Relaxed structures from a DFT study of N in place of O at the 180° domain wall on (110) in polar orthorhombic (Pca21) Hf0.5Zr0.5O2

They can include metastable forms and reference structures, such as a clean host or a free molecule. Learned potentials proposed many of the starting structures, and made any amorphous part.

The defect with the wall at one place (Hf36NO143Zr36, charge -1), relaxed in r2SCAN+rVV10:
216
Lattice="10.1258 0 0 5.0629 7.2776 0 0.0004 -2.2373 32.5797" pbc="T T T"
O 2.261 2.009 0.04
O 7.324 2.009 0.04
Zr 7.712 3.935 0.719
Zr 12.775 3.935 0.719
Zr 2.463 0.147 0.831
Zr 7.526 0.147 0.831
O 4.626 2.894 1.024
O 9.689 2.894 1.024
O 6.352 5.624 1.014
O 11.415 5.624 1.014
O 8.894 5.659 1.111
O 13.957 5.659 1.111
O 3.798 0.576 2.449
O 8.861 0.576 2.449
O 7.035 3.269 2.519
O 12.098 3.269 2.519
O 1.256 0.602 2.633
O 6.319 0.601 2.633
Hf 5.079 6.089 2.744
Hf 10.142 6.089 2.743
Hf 5.107 2.309 2.896
Hf 10.17 2.309 2.896
O 4.474 4.248 3.395
O 9.537 4.248 3.395
O 6.965 5.744 3.752
O 12.028 5.744 3.752
Zr 2.565 0.449 4.33
Zr 7.628 0.449 4.33
Zr 7.64 3.964 4.453
Zr 12.703 3.964 4.453
O 3.844 2.117 4.619
O 8.907 2.117 4.619
O 6.361 2.244 4.711
O 11.424 2.244 4.711
O 9.477 6.646 4.652
O 14.54 6.646 4.652
O 1.872 -0.154 6.136
O 6.935 -0.153 6.136
O 3.847 4.302 6.119
O 8.91 4.302 6.119
O 6.362 4.417 6.232
O 11.425 4.417 6.232
Hf 5.096 2.582 6.38
Hf 10.159 2.582 6.38
Hf 5.096 6.094 6.507
Hf 10.159 6.094 6.506
O 4.418 0.763 6.987
O 9.482 0.763 6.988
O 6.939 2.262 7.415
O 12.002 2.261 7.415
Zr 7.628 4.229 7.968
Zr 12.691 4.229 7.969
Zr 2.564 0.472 8.093
Zr 7.627 0.472 8.093
O 8.901 5.91 8.22
O 13.964 5.911 8.22
O 4.41 3.141 8.299
O 9.473 3.142 8.299
O 6.351 6.035 8.333
O 11.414 6.035 8.332
O 3.841 0.799 9.75
O 8.904 0.8 9.751
O 6.925 3.642 9.77
O 11.988 3.642 9.77
O 1.296 0.927 9.865
O 6.359 0.926 9.864
Hf 5.096 6.367 10.018
Hf 10.159 6.366 10.016
Hf 5.092 2.597 10.146
Hf 10.155 2.598 10.146
O 4.412 4.554 10.611
O 9.474 4.554 10.613
O 6.942 6.055 11.039
O 12.005 6.055 11.039
Zr 2.562 0.733 11.612
Zr 7.624 0.733 11.613
Zr 7.62 4.253 11.725
Zr 12.685 4.255 11.726
O 4.416 -0.34 11.936
O 9.479 -0.34 11.937
O 3.834 2.418 11.85
O 8.898 2.419 11.851
O 6.351 2.53 11.959
O 11.415 2.532 11.96
O 1.862 0.136 13.424
O 6.926 0.138 13.426
O 3.842 4.591 13.369
O 8.902 4.591 13.373
O 6.355 4.72 13.457
O 11.42 4.724 13.459
Hf 5.104 2.872 13.656
Hf 10.171 2.875 13.654
Hf 5.086 -0.892 13.787
Hf 10.149 -0.895 13.789
O 4.432 1.07 14.274
O 9.503 1.075 14.277
O 6.992 2.568 14.626
O 12.059 2.572 14.626
Zr 7.628 4.518 15.204
Zr 12.689 4.521 15.209
O 8.844 -1.04 15.447
Zr 2.521 0.752 15.373
Zr 7.596 0.754 15.378
O 3.782 -1.04 15.453
O 4.51 3.517 15.547
O 9.593 3.534 15.55
O 1.237 -1.031 15.643
O 6.291 -1.018 15.644
O 6.327 1.168 16.985
O 11.392 1.2 16.976
O 7.182 3.828 17.039
O 12.185 3.892 17.048
O 3.81 1.224 17.072
O 8.872 1.255 17.073
Hf 4.963 -0.567 17.261
Hf 10.024 -0.63 17.289
Hf 5.161 2.94 17.41
Hf 10.218 2.91 17.4
O 9.813 4.835 17.987
O 2.862 -0.849 18.13
O 7.933 -0.836 18.105
N 4.838 4.825 18.108
Zr 2.5 1.077 18.822
Zr 7.59 1.084 18.807
Zr 7.713 4.572 18.916
Zr 12.912 4.58 18.903
O 5.584 0.031 19.133
O 8.936 2.77 19.137
O 10.641 0.107 19.15
O 3.873 2.689 19.161
O 6.413 2.767 19.242
O 11.467 2.819 19.211
O 3.165 0.383 20.637
O 8.237 0.399 20.628
O 6.43 4.999 20.585
O 11.499 5.007 20.572
O 8.965 5.02 20.725
Hf 5.141 3.236 20.834
Hf 10.221 3.248 20.828
O 14.034 5.019 20.791
Hf 5.12 -0.556 20.997
Hf 10.178 -0.541 20.996
O 5.735 1.389 21.521
O 10.809 1.401 21.524
O 3.258 2.885 21.882
O 8.331 2.893 21.872
Zr 7.664 4.871 22.418
Zr 12.714 4.877 22.43
Zr 2.583 1.105 22.541
Zr 7.641 1.117 22.541
O 1.31 -0.743 22.741
O 6.377 -0.736 22.745
O 3.863 -0.625 22.831
O 8.921 -0.598 22.832
O 5.823 3.776 22.77
O 10.868 3.795 22.769
O 6.392 1.443 24.248
O 11.454 1.445 24.246
O 3.875 1.557 24.346
O 8.935 1.563 24.349
O 8.349 4.265 24.255
O 13.418 4.268 24.256
Hf 5.134 -0.27 24.475
Hf 10.195 -0.268 24.473
Hf 5.134 3.238 24.602
Hf 10.194 3.239 24.604
O 5.799 5.188 25.116
O 10.865 5.188 25.116
O 3.287 -0.585 25.536
O 8.351 -0.585 25.537
Zr 2.606 1.375 26.063
Zr 7.669 1.375 26.064
Zr 7.666 4.892 26.176
Zr 12.731 4.891 26.178
O 6.386 3.051 26.34
O 11.449 3.051 26.34
O 5.82 0.293 26.424
O 10.883 0.294 26.423
O 3.871 3.162 26.45
O 8.934 3.164 26.451
O 3.304 0.771 27.91
O 8.367 0.771 27.911
O 6.399 5.222 27.863
O 11.462 5.223 27.863
O 8.946 5.353 27.944
O 14.01 5.353 27.944
Hf 5.131 3.513 28.107
Hf 10.194 3.514 28.107
Hf 5.146 -0.259 28.245
Hf 10.21 -0.258 28.244
O 5.793 1.711 28.773
O 10.856 1.712 28.773
O 8.31 3.208 29.125
O 13.372 3.208 29.125
Zr 7.674 5.157 29.669
Zr 12.737 5.157 29.67
Zr 2.639 1.386 29.818
Zr 7.702 1.386 29.818
O 1.381 -0.41 29.934
O 6.444 -0.41 29.934
O 5.721 4.156 30.04
O 10.784 4.157 30.04
O 3.931 -0.391 30.132
O 8.994 -0.391 30.132
O 3.902 1.81 31.457
O 8.965 1.809 31.458
O 8.154 4.516 31.533
O 13.217 4.516 31.533
O 6.413 1.855 31.559
O 11.476 1.855 31.559
Hf 5.264 0.053 31.726
Hf 10.327 0.053 31.726
Hf 5.064 3.533 31.853
Hf 10.127 3.533 31.853
O 0.37 -1.821 32.483
O 5.432 -1.821 32.483

The defect with the wall at one place (Hf36NO143Zr36, charge -1), relaxed in r2SCAN+rVV10:
216
Lattice="10.1258 0 0 5.0629 7.2776 0 0.0004 -2.2373 32.5797" pbc="T T T"
O 2.263 2.01 0.04
O 7.326 2.01 0.04
Zr 7.714 3.936 0.72
Zr 12.776 3.936 0.72
Zr 2.464 0.148 0.832
Zr 7.527 0.148 0.831
O 4.628 2.896 1.024
O 9.691 2.896 1.024
O 6.354 5.625 1.014
O 11.417 5.625 1.014
O 8.895 5.66 1.111
O 13.958 5.66 1.111
O 3.8 0.578 2.448
O 8.862 0.578 2.448
O 7.036 3.27 2.519
O 12.099 3.27 2.519
O 1.258 0.604 2.633
O 6.32 0.604 2.633
Hf 5.08 6.091 2.744
Hf 10.143 6.091 2.744
Hf 5.108 2.311 2.897
Hf 10.171 2.311 2.897
O 4.475 4.25 3.395
O 9.538 4.25 3.395
O 6.966 5.746 3.752
O 12.029 5.746 3.752
Zr 2.566 0.452 4.33
Zr 7.629 0.452 4.33
Zr 7.642 3.966 4.454
Zr 12.704 3.966 4.454
O 3.845 2.12 4.619
O 8.908 2.12 4.619
O 6.362 2.247 4.711
O 11.425 2.247 4.712
O 9.478 6.648 4.651
O 14.54 6.648 4.651
O 1.873 -0.15 6.135
O 6.935 -0.15 6.135
O 3.848 4.304 6.119
O 8.911 4.304 6.119
O 6.363 4.42 6.233
O 11.426 4.42 6.233
Hf 5.097 2.586 6.38
Hf 10.16 2.586 6.38
Hf 5.097 6.096 6.506
Hf 10.16 6.096 6.506
O 4.419 0.766 6.986
O 9.482 0.766 6.985
O 6.939 2.265 7.415
O 12.002 2.265 7.416
Zr 7.629 4.232 7.97
Zr 12.691 4.232 7.972
Zr 2.565 0.475 8.092
Zr 7.628 0.475 8.092
O 8.901 5.913 8.218
O 13.964 5.913 8.218
O 4.411 3.146 8.298
O 9.475 3.146 8.299
O 6.352 6.039 8.332
O 11.415 6.038 8.333
O 3.843 0.803 9.745
O 8.906 0.804 9.744
O 6.924 3.648 9.771
O 11.988 3.646 9.773
O 1.297 0.93 9.868
O 6.359 0.93 9.866
Hf 5.094 6.369 10.014
Hf 10.158 6.369 10.016
Hf 5.093 2.605 10.144
Hf 10.156 2.605 10.146
O 4.404 4.558 10.609
O 9.468 4.557 10.611
O 6.931 6.053 11.045
O 11.993 6.053 11.047
Zr 2.564 0.738 11.609
Zr 7.624 0.741 11.608
Zr 7.622 4.261 11.732
Zr 12.685 4.264 11.737
O 3.833 2.422 11.846
O 8.896 2.425 11.848
O 4.406 -0.349 11.931
O 9.468 -0.343 11.927
O 6.349 2.547 11.961
O 11.412 2.551 11.97
O 1.856 0.156 13.405
O 6.912 0.159 13.403
O 3.843 4.588 13.375
O 8.904 4.591 13.385
O 6.357 4.718 13.49
O 11.427 4.722 13.509
Hf 5.091 2.871 13.65
Hf 10.162 2.881 13.66
Hf 5.088 -0.89 13.788
Hf 10.15 -0.887 13.777
O 4.399 1.06 14.242
O 9.471 1.074 14.241
O 6.938 2.569 14.66
O 12.004 2.57 14.672
Zr 7.618 4.522 15.24
Zr 12.702 4.524 15.264
O 8.883 -1.051 15.45
Zr 2.542 0.768 15.368
Zr 7.608 0.772 15.366
O 4.406 3.427 15.547
O 8.887 6.211 15.488
O 1.278 -0.967 15.598
O 6.343 -0.953 15.607
O 9.466 3.447 15.571
O 3.816 1.105 17.022
O 8.877 1.101 17.023
O 6.341 1.229 17.089
O 11.407 1.26 17.084
O 6.957 3.892 17.058
O 11.93 3.933 17.051
Hf 10.143 -0.65 17.296
Hf 5.085 -0.598 17.289
Hf 5.053 2.944 17.44
Hf 10.121 2.894 17.426
N 4.406 4.852 17.933
O 9.467 4.87 17.918
O 1.927 -0.907 18.266
O 6.934 -0.894 18.307
Zr 2.527 1.042 18.827
Zr 7.604 1.045 18.823
Zr 12.701 4.56 18.932
Zr 7.565 4.548 18.973
O 3.767 2.693 19.148
O 8.83 2.759 19.112
O 4.492 0.031 19.207
O 9.578 0.083 19.218
O 6.292 2.757 19.299
O 11.343 2.761 19.285
O 6.326 4.971 20.633
O 11.395 4.969 20.641
O 2.068 0.392 20.702
O 7.142 0.402 20.702
O 8.875 5.017 20.713
O 13.942 5.019 20.754
Hf 4.954 3.213 20.884
Hf 10.036 3.221 20.879
Hf 5.171 -0.589 21.005
Hf 10.222 -0.578 21.014
O 4.797 1.337 21.657
O 9.864 1.346 21.666
O 7.972 2.937 21.793
O 13.027 2.93 21.809
Zr 7.583 4.86 22.448
Zr 12.638 4.865 22.45
Zr 2.708 1.066 22.564
Zr 7.771 1.076 22.567
O 3.884 -0.737 22.762
O 8.942 -0.722 22.774
O 5.61 3.812 22.775
O 10.661 3.821 22.776
O 1.339 -0.697 22.865
O 6.403 -0.688 22.866
O 6.442 1.502 24.21
O 11.505 1.499 24.208
O 8.255 4.194 24.271
O 13.323 4.196 24.273
O 3.919 1.528 24.38
O 8.981 1.531 24.385
Hf 5.155 -0.259 24.479
Hf 10.216 -0.26 24.48
Hf 5.126 3.238 24.634
Hf 10.189 3.237 24.635
O 5.749 5.178 25.157
O 10.814 5.178 25.155
O 3.262 -0.597 25.502
O 8.325 -0.595 25.508
Zr 2.609 1.378 26.063
Zr 7.671 1.379 26.065
Zr 7.658 4.89 26.18
Zr 12.722 4.889 26.179
O 5.818 0.303 26.409
O 10.882 0.304 26.41
O 6.387 3.044 26.375
O 11.45 3.043 26.375
O 3.869 3.157 26.462
O 8.932 3.16 26.462
O 3.299 0.762 27.906
O 8.362 0.763 27.907
O 6.397 5.232 27.869
O 11.46 5.232 27.869
O 8.946 5.353 27.943
O 14.009 5.353 27.943
Hf 5.133 3.515 28.114
Hf 10.196 3.515 28.113
Hf 5.148 -0.258 28.245
Hf 10.211 -0.258 28.245
O 5.785 1.706 28.779
O 10.848 1.706 28.78
O 8.305 3.207 29.127
O 13.368 3.207 29.126
Zr 7.676 5.159 29.671
Zr 12.739 5.159 29.67
Zr 2.64 1.385 29.818
Zr 7.703 1.385 29.819
O 1.383 -0.41 29.937
O 6.446 -0.41 29.937
O 5.721 4.156 30.043
O 10.784 4.157 30.043
O 3.934 -0.39 30.128
O 8.997 -0.39 30.128
O 3.903 1.809 31.457
O 8.966 1.809 31.457
O 8.157 4.518 31.534
O 13.22 4.518 31.534
O 6.415 1.856 31.559
O 11.478 1.856 31.559
Hf 5.266 0.054 31.727
Hf 10.329 0.053 31.727
Hf 5.065 3.533 31.855
Hf 10.128 3.533 31.855
O 0.371 -1.82 32.484
O 5.434 -1.82 32.484
